Relaxed structures: F-43m CdTe(110) on P213 FeSi(110)

1 cell of CdTe(110) on 1 of FeSi(110), with [1-10] along [001]; the film is strained by −4.7% and −4.7% in the plane and +5.0% along its normal. The learned potential PET-MAD placed the film on the substrate, for up to three pairs of terminations. DFT then relaxed up to 6 Å on each side of the interface, with the rest of the substrate held and the rest of the film rigid, and the same atoms of each slab alone.

The interface (10 Cd, 32 Fe, 32 Si and 10 Te atoms), relaxed in r2SCAN+rVV10:
84
Lattice="4.3987 0 0 0 6.2207 0 0 0 61.44" pbc="T T F"
Si 2.655 6.091 6.858
Fe 0.466 5.555 7.432
Si 1.746 3.683 7.453
Fe 3.926 3.19 8.084
Fe 1.729 1.525 8.243
Si 3.979 1.023 8.769
Fe 2.7 5.338 8.992
Si 0.408 4.687 9.519
Si 2.605 3.083 9.892
Si 1.801 0.586 10.465
Fe 0.481 2.402 10.459
Fe 3.907 0.006 11.174
Fe 1.708 4.657 11.341
Fe 2.692 2.252 12.017
Si 3.994 4.094 12.021
Si 0.401 1.555 12.581
Si 2.601 0 13.001
Si 1.798 3.678 13.569
Fe 0.497 5.518 13.569
Fe 3.902 3.11 14.271
Fe 1.703 1.555 14.421
Si 3.997 0.988 15.124
Fe 2.696 5.368 15.124
Si 0.401 4.665 15.691
Si 2.601 3.11 16.111
Si 1.798 0.568 16.679
Fe 0.497 2.408 16.679
Fe 3.902 0 17.381
Fe 1.703 4.665 17.532
Fe 2.696 2.257 18.234
Si 3.997 4.098 18.234
Si 0.401 1.555 18.802
Si 2.601 0 19.222
Si 1.798 3.678 19.789
Fe 0.497 5.518 19.789
Fe 3.902 3.11 20.491
Fe 1.703 1.555 20.642
Si 3.997 0.988 21.344
Fe 2.696 5.368 21.344
Si 0.401 4.665 21.912
Si 2.601 3.11 22.332
Si 1.798 0.568 22.9
Fe 0.497 2.408 22.9
Fe 3.902 0 23.602
Fe 1.703 4.665 23.753
Fe 2.696 2.257 24.455
Si 3.997 4.098 24.455
Si 0.401 1.555 25.022
Si 2.601 0 25.442
Si 1.796 3.676 26.009
Fe 0.496 5.518 26.004
Fe 3.903 3.112 26.706
Fe 1.703 1.551 26.861
Si 4 0.972 27.564
Fe 2.683 5.363 27.558
Si 0.407 4.695 28.127
Si 2.597 3.09 28.526
Fe 0.492 2.43 29.079
Si 1.8 0.551 29.181
Fe 3.925 0.02 29.794
Fe 1.741 4.615 29.957
Si 4.014 4.126 30.543
Fe 2.681 2.305 30.717
Si 0.439 1.584 31.142
Cd 2.775 0.142 32.236
Te 1.644 3.804 32.587
Te 3.878 0.678 34.91
Cd 1.686 2.377 35.161
Te 1.555 3.97 37.434
Cd 3.753 5.662 37.435
Te 3.754 0.859 39.857
Cd 1.554 2.552 39.858
Te 1.555 3.97 42.28
Cd 3.753 5.662 42.28
Te 3.754 0.859 44.702
Cd 1.554 2.552 44.703
Te 1.555 3.97 47.125
Cd 3.753 5.662 47.126
Te 3.754 0.859 49.548
Cd 1.554 2.552 49.549
Te 1.552 4.056 51.888
Cd 3.752 5.781 52.078
Cd 1.556 2.077 53.781
Te 3.755 0.68 54.642

The strained slab of F-43m CdTe(110) alone (10 Cd and 10 Te atoms), relaxed in r2SCAN+rVV10:
20
Lattice="4.3987 0 0 0 6.2207 0 0 0 35.84" pbc="T T F"
Te 1.527 3.736 6.769
Cd 3.726 5.132 7.63
Cd 1.524 2.616 9.333
Te 3.723 0.891 9.523
Te 1.526 3.916 11.862
Cd 3.724 5.608 11.863
Te 3.725 0.805 14.285
Cd 1.525 2.498 14.286
Te 1.526 3.916 16.708
Cd 3.724 5.608 16.709
Te 3.725 0.805 19.131
Cd 1.525 2.498 19.131
Te 1.526 3.916 21.554
Cd 3.724 5.608 21.554
Te 3.725 0.805 23.976
Cd 1.525 2.498 23.977
Te 1.523 4.002 26.316
Cd 3.723 5.727 26.506
Cd 1.527 2.023 28.209
Te 3.726 0.626 29.071
